Relaxed structures from a DFT study of a single Cu adatom on Ta(110) with Ag in a quarter of its top layer

They can include metastable forms and reference structures, such as a clean host or a free molecule. Learned potentials proposed many of the starting structures, and made any amorphous part.

A clean slab (Ag4Ta60), relaxed in r2SCAN+rVV10 with the first 32 atoms held:
64
Lattice="11.4114 0 0 -3.8038 10.7588 0 0 0 22.5" pbc="T T F"
Ta 0 0 2
Ta 2.853 0 2
Ta 5.706 0 2
Ta 8.559 0 2
Ta -0.951 2.69 2
Ta 1.902 2.69 2
Ta 4.755 2.69 2
Ta 7.608 2.69 2
Ta -1.902 5.38 2
Ta 0.951 5.379 2
Ta 3.804 5.38 2
Ta 6.657 5.379 2
Ta -2.853 8.069 2
Ta 0 8.069 2
Ta 2.853 8.069 2
Ta 5.706 8.069 2
Ta 0.951 1.345 4.329
Ta 3.804 1.345 4.329
Ta 6.657 1.345 4.329
Ta 9.51 1.345 4.329
Ta 0 4.035 4.329
Ta 2.853 4.035 4.329
Ta 5.706 4.035 4.329
Ta 8.559 4.035 4.329
Ta -0.951 6.724 4.329
Ta 1.902 6.724 4.329
Ta 4.755 6.724 4.329
Ta 7.608 6.724 4.329
Ta -1.902 9.414 4.329
Ta 0.951 9.414 4.329
Ta 3.804 9.414 4.329
Ta 6.657 9.414 4.329
Ta 4.739 2.701 6.626
Ta 10.445 2.701 6.626
Ta 0.967 5.368 6.626
Ta 6.672 5.368 6.626
Ta 2.837 8.08 6.626
Ta 8.543 8.08 6.626
Ta -0.935 10.748 6.626
Ta 4.77 10.748 6.626
Ta 1.924 2.721 6.653
Ta 7.629 2.721 6.653
Ta 3.782 5.349 6.653
Ta 9.488 5.349 6.653
Ta 0.022 8.1 6.653
Ta 5.728 8.1 6.653
Ta 1.88 10.728 6.653
Ta 7.586 10.728 6.653
Ta 3.804 1.345 8.813
Ta 9.51 1.345 8.813
Ta 0 4.035 8.813
Ta 5.706 4.035 8.813
Ta 1.902 6.724 8.813
Ta 7.608 6.724 8.813
Ta -1.902 9.414 8.813
Ta 3.804 9.414 8.813
Ag 0.951 1.345 8.912
Ag 6.657 1.345 8.912
Ta 2.853 4.035 8.896
Ta 8.559 4.035 8.896
Ag -0.951 6.724 8.912
Ag 4.755 6.724 8.912
Ta 0.951 9.414 8.896
Ta 6.657 9.414 8.896

A clean slab (Ag4Ta60), relaxed in PBEsol with the first 32 atoms held:
64
Lattice="11.3674 0 0 -3.7891 10.7173 0 0 0 22.4132" pbc="T T F"
Ta 0 0 1.992
Ta 2.842 0 1.992
Ta 5.684 0 1.992
Ta 8.526 0 1.992
Ta -0.947 2.679 1.992
Ta 1.895 2.679 1.992
Ta 4.736 2.679 1.992
Ta 7.578 2.679 1.992
Ta -1.895 5.359 1.992
Ta 0.947 5.359 1.992
Ta 3.789 5.359 1.992
Ta 6.631 5.359 1.992
Ta -2.842 8.038 1.992
Ta 0 8.038 1.992
Ta 2.842 8.038 1.992
Ta 5.684 8.038 1.992
Ta 0.947 1.34 4.313
Ta 3.789 1.34 4.313
Ta 6.631 1.34 4.313
Ta 9.473 1.34 4.313
Ta 0 4.019 4.313
Ta 2.842 4.019 4.313
Ta 5.684 4.019 4.313
Ta 8.525 4.019 4.313
Ta -0.947 6.698 4.313
Ta 1.895 6.698 4.313
Ta 4.736 6.698 4.313
Ta 7.578 6.698 4.313
Ta -1.895 9.378 4.313
Ta 0.947 9.378 4.313
Ta 3.789 9.378 4.313
Ta 6.631 9.378 4.313
Ta 1.917 2.711 6.622
Ta 4.724 2.688 6.604
Ta 7.601 2.711 6.622
Ta 10.408 2.688 6.604
Ta 0.96 5.35 6.604
Ta 3.767 5.327 6.622
Ta 6.643 5.35 6.604
Ta 9.45 5.327 6.622
Ta 2.829 8.047 6.604
Ta 8.513 8.047 6.604
Ta 0.022 8.069 6.622
Ta 5.706 8.069 6.622
Ta -0.935 10.708 6.604
Ta 1.872 10.686 6.622
Ta 4.749 10.708 6.604
Ta 7.556 10.686 6.622
Ta 3.789 1.34 8.779
Ta 9.473 1.34 8.779
Ta 0 4.019 8.779
Ta 5.684 4.019 8.779
Ta 1.895 6.698 8.779
Ta 7.578 6.698 8.779
Ta -1.895 9.378 8.779
Ta 3.789 9.378 8.779
Ag 0.947 1.34 8.878
Ag 6.631 1.34 8.878
Ta 2.842 4.019 8.85
Ta 8.525 4.019 8.85
Ag -0.947 6.698 8.878
Ag 4.736 6.698 8.878
Ta 0.947 9.378 8.85
Ta 6.631 9.378 8.85

A clean slab (Ag4Ta60), relaxed in RPBE with the first 32 atoms held:
64
Lattice="11.5673 0 0 -3.8558 10.9058 0 0 0 22.8073" pbc="T T F"
Ta 0 0 2.027
Ta 2.892 0 2.027
Ta 5.784 0 2.027
Ta 8.675 0 2.027
Ta -0.964 2.727 2.027
Ta 1.928 2.727 2.027
Ta 4.82 2.727 2.027
Ta 7.712 2.727 2.027
Ta -1.928 5.453 2.027
Ta 0.964 5.453 2.027
Ta 3.856 5.453 2.027
Ta 6.748 5.453 2.027
Ta -2.892 8.179 2.027
Ta 0 8.179 2.027
Ta 2.892 8.179 2.027
Ta 5.784 8.179 2.027
Ta 0.964 1.363 4.388
Ta 3.856 1.363 4.388
Ta 6.748 1.363 4.388
Ta 9.639 1.363 4.388
Ta 0 4.09 4.388
Ta 2.892 4.09 4.388
Ta 5.784 4.09 4.388
Ta 8.675 4.09 4.388
Ta -0.964 6.816 4.388
Ta 1.928 6.816 4.388
Ta 4.82 6.816 4.388
Ta 7.712 6.816 4.388
Ta -1.928 9.543 4.388
Ta 0.964 9.543 4.388
Ta 3.856 9.543 4.388
Ta 6.748 9.543 4.388
Ta 4.802 2.739 6.711
Ta 10.586 2.739 6.711
Ta 0.981 5.441 6.711
Ta 6.765 5.441 6.711
Ta 2.874 8.192 6.711
Ta 8.658 8.192 6.711
Ta -0.946 10.893 6.711
Ta 4.837 10.893 6.711
Ta 1.947 2.754 6.751
Ta 7.731 2.754 6.751
Ta 3.837 5.426 6.751
Ta 9.62 5.426 6.751
Ta 0.019 8.207 6.751
Ta 5.803 8.207 6.751
Ta 1.909 10.879 6.751
Ta 7.692 10.879 6.751
Ta 3.856 1.363 8.909
Ta 9.639 1.363 8.909
Ta 0 4.09 8.909
Ta 5.784 4.09 8.909
Ta 1.928 6.816 8.909
Ta 7.712 6.816 8.909
Ta -1.928 9.543 8.909
Ta 3.856 9.543 8.909
Ta 2.892 4.09 9.009
Ta 8.675 4.09 9.009
Ta 0.964 9.543 9.009
Ta 6.748 9.543 9.009
Ag 0.964 1.363 9.098
Ag 6.748 1.363 9.098
Ag -0.964 6.816 9.098
Ag 4.82 6.816 9.098
